Relaxed point defects in Pt3Ta4Ni2 (I4/mmm)

Each is one defect in a periodic cell, named by the atoms that it adds and removes. Nearby atoms may have rearranged, and its site needn't be the most stable one. Unless it was free, the lattice is the bulk crystal's, which may come from another functional.

One Ni vacancy (Ni17Pt27Ta36, net moment 0.7 μB), relaxed in r2SCAN:
80
Lattice="9.8277 0 0 -4.9138 -4.9138 13.018 0 -19.6554 26.0361" pbc="T T T"
Pt 1.601 -1.601 4.235
Pt 4.914 -1.636 4.233
Pt 8.227 -1.601 4.235
Ta 0 -3.268 5.604
Ta 3.265 -3.265 5.575
Ta 6.563 -3.265 5.575
Ta 1.641 -4.914 7.407
Ta 4.914 -4.914 7.36
Ta 8.187 -4.914 7.407
Pt 0 -6.537 8.793
Pt 3.281 -6.547 8.764
Pt 6.547 -6.547 8.764
Ni 4.914 -4.914 10.169
Ni -1.619 -4.914 10.271
Ni 1.619 -4.914 10.271
Ta 0 -6.641 11.441
Ta 3.309 -6.518 11.394
Ta 6.518 -6.518 11.394
Pt 4.914 -4.914 12.878
Pt 4.914 -8.368 13.006
Pt -1.46 -4.914 13.006
Pt 1.46 -4.914 13.006
Pt -1.862 -7.966 13.072
Pt 1.862 -7.966 13.072
Ta 0 -9.828 14.49
Ta 3.223 -9.828 14.615
Ta 6.605 -9.828 14.615
Ta 0 -6.605 14.615
Ta -3.395 -6.432 14.639
Ta 3.395 -6.432 14.639
Ni 1.64 -11.468 15.776
Ni 8.187 -11.468 15.776
Ni 4.914 -11.442 15.78
Ni -1.64 -8.187 15.776
Ni 1.64 -8.187 15.776
Ni 4.914 -8.214 15.78
Pt 0 -9.828 17.214
Pt 3.277 -9.828 17.251
Pt 6.55 -9.828 17.251
Ta -1.649 -11.477 18.593
Ta 1.649 -11.477 18.593
Ta 4.914 -11.473 18.622
Ta 0 -13.101 20.426
Ta 3.279 -13.107 20.46
Ta 6.549 -13.107 20.46
Pt -1.623 -14.742 21.811
Pt 1.623 -14.742 21.811
Pt 4.914 -14.742 21.86
Ni 0 -16.36 23.289
Ni 3.252 -16.403 23.27
Ni 6.575 -16.403 23.27
Ni -3.252 -13.08 23.27
Ni 0 -13.123 23.289
Ni 3.252 -13.08 23.27
Ta 1.604 -18.051 24.412
Ta 8.223 -18.051 24.412
Ta 4.914 -17.928 24.459
Ta -1.727 -14.742 24.459
Ta 1.727 -14.742 24.459
Ta 4.914 -14.742 24.59
Pt 0 -16.201 26.024
Pt -3.052 -16.604 26.09
Pt 3.052 -16.604 26.09
Ta 4.914 -17.964 27.634
Ta -1.519 -18.137 27.657
Ta 1.519 -18.137 27.657
Ni 3.3 -19.655 28.798
Ni 6.528 -19.655 28.798
Pt -1.601 -18.054 30.271
Pt 1.601 -18.054 30.271
Pt 4.914 -18.019 30.269
Ta -3.268 -19.655 31.641
Ta 3.268 -19.655 31.641
Ta 0 -19.655 31.705
Ta 4.914 -21.296 33.444
Ta -1.635 -21.29 33.478
Ta 1.635 -21.29 33.478
Pt -3.281 -22.936 34.8
Pt 0 -22.946 34.829
Pt 3.281 -22.936 34.8
